Relaxed surfaces of YScO3 (R-3)

Miller indices refer to the conventional cell with roughly a = 5.5 Å, c = 14.4 Å. A slab's termination, or an adsorbate's site, needn't be the most stable one. Unless it was free, the lattice is the bulk crystal's, which may come from another functional.

A (01-12) slab (18 O, 6 Sc and 6 Y atoms), relaxed in r2SCAN+rVV10:
30
Lattice="5.5323 0 0 0 5.8341 0 0 0 25.8151" pbc="T T F"
O 0.768 3.736 7.765
O 1.803 0.856 7.865
Y 2.662 4.672 7.995
Sc 0.143 1.861 8.225
O 4.388 0.262 8.742
O 3.888 3.014 8.908
Sc 2.811 1.418 9.659
Y 5.488 4.492 9.77
O 0.893 2.222 10.067
O 2.074 5.136 10.117
O 3.512 1.183 11.621
O 4.627 4.132 11.792
Y 5.525 1.998 12.038
Sc 2.765 5.007 12.072
O 1.137 0.345 12.946
O 1.63 3.454 12.869
Sc 0.001 4.626 13.743
Y 2.774 1.801 13.777
O 3.672 5.501 14.023
O 4.786 2.616 14.195
O 1.873 1.577 15.748
O 0.692 4.497 15.698
Y 2.81 5.141 16.045
Sc 5.487 2.381 16.156
O 4.41 0.785 16.907
O 3.911 3.537 17.073
Sc 2.623 1.938 17.59
Y 0.104 4.961 17.82
O 0.963 2.943 17.95
O 1.998 0.063 18.05

A (11-20) slab (24 O, 8 Sc and 8 Y atoms), relaxed in r2SCAN+rVV10:
40
Lattice="5.8341 0 0 0.588 8.0186 0 0 0 25.8695" pbc="T T F"
O 0.909 2.814 8.011
O 3.971 4.874 7.963
O 2.478 7.269 8.462
Y 4.723 3.002 8.735
Y 1.916 4.807 8.751
Sc 4.354 6.662 8.929
Sc 1.887 1.22 8.953
O 4.002 0.82 9.221
O 2.645 3.059 9.945
O 6.126 5.894 9.875
O 3.438 5.819 10.526
O 0.997 0.931 10.714
O 5.376 3.262 10.781
Y 1.747 6.857 11.439
Y 4.592 1.202 11.451
Sc 1.486 2.878 11.638
Sc 5.029 5.12 11.633
O 5.431 7.177 12.338
O 1.209 4.785 12.384
O 3.028 2.05 12.74
O 0.183 1.959 13.13
O 4.202 4.851 13.532
O 2.59 7.243 13.486
Sc 1.725 1.131 14.232
Sc 4.604 6.908 14.237
Y 4.453 2.807 14.419
Y 2.052 5.171 14.43
O 3.669 0.747 15.089
O 2.214 3.078 15.155
O 6.196 6.208 15.343
O 0.566 0.951 15.925
O 3.507 6.134 15.995
O 5.043 3.189 16.649
Sc 1.324 2.79 16.916
Sc 5.28 5.366 16.94
Y 4.322 1.008 17.134
Y 1.883 7.221 17.118
O 1.321 4.759 17.408
O 2.302 1.196 17.858
O 5.662 7.154 17.906

A (02-21) slab (30 O, 10 Sc and 10 Y atoms), relaxed in r2SCAN+rVV10:
50
Lattice="5.5323 0 0 -2.7662 9.8939 0 0 0 26.4774" pbc="T T F"
O 3.695 6.01 7.56
O 0.577 3.989 7.872
Y 2.671 4.212 8.167
O 0.679 7.824 8.316
Sc 2.608 7.436 8.407
O 2.007 1.452 8.93
Sc 0.226 2.403 9.142
Y -0.14 5.761 9.079
O 2.062 5.878 9.566
O 4.099 3.651 9.659
Y 0.031 9.349 9.733
O -1.954 8.306 9.907
O 4.537 0.971 10.089
O 1.193 3.358 10.574
Sc 2.924 2.325 10.733
O -0.811 5.94 11.214
Sc 2.77 6.637 11.391
O 1.184 8.138 11.427
O 2.141 0.624 11.743
Y 2.798 9.769 11.698
Y -0.013 4.054 12.244
O 3.638 2.914 12.548
O 1.659 5.613 12.719
Sc 0.011 7.132 12.807
O -1.891 7.959 12.814
O 4.657 0.388 13.663
Sc 2.755 1.215 13.671
O 1.107 2.734 13.759
O -0.872 5.433 13.93
Y 2.779 4.293 14.234
O 0.625 7.723 14.734
Y 2.734 8.472 14.78
O 1.582 0.21 15.05
Sc -0.004 1.71 15.086
O 3.577 2.407 15.264
Sc -0.158 6.022 15.744
O 1.573 4.989 15.903
O -1.771 7.376 16.389
O 4.72 0.041 16.571
Y -0.031 8.892 16.744
O 4.2 4.696 16.818
O 0.705 2.469 16.912
Sc 2.54 5.944 17.336
Y 2.906 2.586 17.398
O 0.759 6.895 17.547
Sc 0.158 0.911 18.071
O 2.087 0.523 18.161
Y 0.095 4.135 18.311
O 2.189 4.359 18.606
O 4.604 2.337 18.918

A (10-11) slab (18 O, 6 Sc and 6 Y atoms), relaxed in r2SCAN+rVV10:
30
Lattice="5.5323 0 0 -2.7662 5.1366 0 0 0 28.6249" pbc="T T F"
O -1.788 4.96 8.423
O 3.342 1.622 8.494
Sc -0.217 1.409 8.554
O 0.567 3.03 9.403
Y 2.732 3.433 9.518
Y 2.685 0.024 10.015
O 4.879 0.6 10.322
O -1.463 3.604 11.217
Sc 0.047 2.135 11.546
O 2.045 1.419 11.636
O 1.065 3.891 12.115
Sc 2.831 3.15 12.785
O 4.482 1.738 13.218
Y 2.779 0.123 13.468
O -1.98 4.513 14.157
O 1.98 2.114 14.468
Y -0.013 1.367 15.157
O 1.05 4.888 15.407
Sc 2.701 3.477 15.84
O -1.065 2.736 16.51
O 0.721 0.07 16.989
Sc -0.047 4.492 17.079
O 1.463 3.022 17.408
O 3.42 0.889 18.303
Y 0.081 1.465 18.61
Y 2.8 3.194 19.107
O -0.567 3.596 19.222
Sc 2.983 0.081 20.071
O 2.191 5.005 20.131
O 1.788 1.666 20.202
